Relaxed structures: In0.8125Ga0.1875As/In0.6875Al0.25Ga0.0625As0.9375P0.0625 on InP(001)

Each layer is strained to the substrate's lattice, and an alloy is one quasirandom cell.

A superlattice of the two layers (Al5As46Ga7In36P2), relaxed in r2SCAN:
96
Lattice="8.3226 0 0 0 8.3226 0 0 0 36.3654" pbc="T T T"
Ga 4.203 4.159 0.749
In 8.29 4.214 0.741
In 4.194 0.004 0.756
In 8.277 8.275 0.853
As 2.182 4.187 2.151
As 6.149 4.248 2.28
As 2.11 8.31 2.307
As 6.195 8.221 2.435
In 2.123 2.135 3.777
In 6.209 2.12 3.828
In 2.127 6.196 3.818
Ga 6.186 6.188 3.82
As 8.223 6.22 5.218
As 0.019 2.084 5.313
As 4.151 2.179 5.43
As 4.252 6.139 5.363
In 8.31 4.178 6.846
In 8.307 8.291 6.846
Ga 4.177 4.171 6.855
In 4.174 8.305 6.862
As 2.18 4.175 8.295
As 6.144 4.159 8.318
As 2.085 8.313 8.423
As 6.236 8.32 8.446
In 2.122 2.127 9.949
In 2.122 6.198 9.948
In 6.205 2.125 9.954
In 6.202 6.194 9.953
As 8.316 2.116 11.48
As 0.002 6.198 11.461
As 4.175 2.183 11.602
As 4.159 6.141 11.584
In 8.3 8.307 12.991
Ga 4.175 4.176 13.058
In 8.307 4.17 13.096
In 4.173 8.311 13.051
As 2.197 4.145 14.514
As 2.058 0.016 14.553
As 6.124 4.25 14.585
As 6.254 8.227 14.625
In 2.124 2.082 16.132
In 6.209 2.08 16.081
In 2.104 6.238 16.075
Ga 6.205 6.24 16.069
As 8.218 6.197 17.494
As 8.306 2.117 17.621
As 4.255 6.33 17.585
As 4.191 1.978 17.733
In 4.195 4.2 19.121
Ga 4.206 8.269 19.116
In 8.291 8.283 19.082
In 8.277 4.196 19.19
As 2.18 8.29 20.517
As 6.153 8.215 20.626
As 2.106 4.164 20.67
As 6.202 4.255 20.78
In 2.17 2.019 22.166
In 6.173 2.028 22.161
In 2.121 6.277 22.187
Al 6.2 6.279 22.151
As 8.319 2.075 23.63
As 8.203 6.262 23.564
As 4.284 6.347 23.689
P 4.185 1.973 23.751
Al 4.214 0.036 25.131
In 4.213 4.132 25.136
In 8.249 4.183 25.171
In 8.259 8.315 25.176
As 2.188 8.321 26.504
As 2.087 4.166 26.633
As 6.123 0.012 26.716
As 6.209 4.16 26.845
In 2.118 2.036 28.14
Al 6.21 2.044 28.144
In 2.125 6.29 28.131
Al 6.203 6.289 28.135
As 8.216 2.044 29.543
As 8.226 6.288 29.525
As 4.265 6.346 29.645
As 4.276 1.985 29.659
In 4.212 4.174 31.113
In 8.263 4.171 31.063
Ga 4.218 8.318 31.118
In 8.273 0 31.173
As 2.208 0.032 32.54
As 2.066 4.138 32.577
As 6.25 4.253 32.729
As 6.115 8.244 32.691
In 2.121 6.249 34.092
Al 6.205 6.246 34.137
In 2.165 2.086 34.192
In 6.179 2.087 34.19
As 8.232 6.29 35.513
As 4.254 6.148 35.632
As -0.001 2.044 35.665
P 4.185 2.184 35.769
